Relaxed surfaces of RhBi2 (P21/c)

Miller indices refer to the conventional cell with roughly a = 7.0 Å, b = 6.9 Å, c = 7.0 Å, beta = 116.9°. A slab's termination, or an adsorbate's site, needn't be the most stable one. Unless it was free, the lattice is the bulk crystal's, which may come from another functional.

A (100) slab with OH added as an adsorbate (Bi16HORh8), relaxed in RPBE with the first 16 atoms held:
26
Lattice="6.9696 0 0 0 7.1181 0 0 0 25.2199" pbc="T T F"
Bi 5.918 3.167 6.075
Bi 4.537 6.726 6.075
Rh 6.888 0.738 6.949
Rh 3.566 4.297 6.949
Bi 2.496 1.783 7.166
Bi 0.989 5.342 7.166
Bi 5.962 1.743 9.227
Bi 4.493 5.302 9.227
Rh 3.443 2.773 9.62
Rh 0.041 6.332 9.62
Bi 2.498 0.267 10.458
Bi 0.987 3.826 10.458
Bi 4.472 2.949 12.262
Bi 5.983 6.508 12.262
Rh 3.526 0.443 13.1
Rh 6.928 4.002 13.1
Bi 2.469 5.079 13.424
Bi 0.995 1.472 13.473
Bi 4.554 1.272 15.556
Bi 5.979 4.875 15.611
Rh 0.079 2.334 15.809
Rh 3.41 5.933 15.766
Bi 2.437 3.487 16.586
Bi 1.082 7.04 16.676
O 2.551 3.414 18.727
H 3.176 4.094 19.038
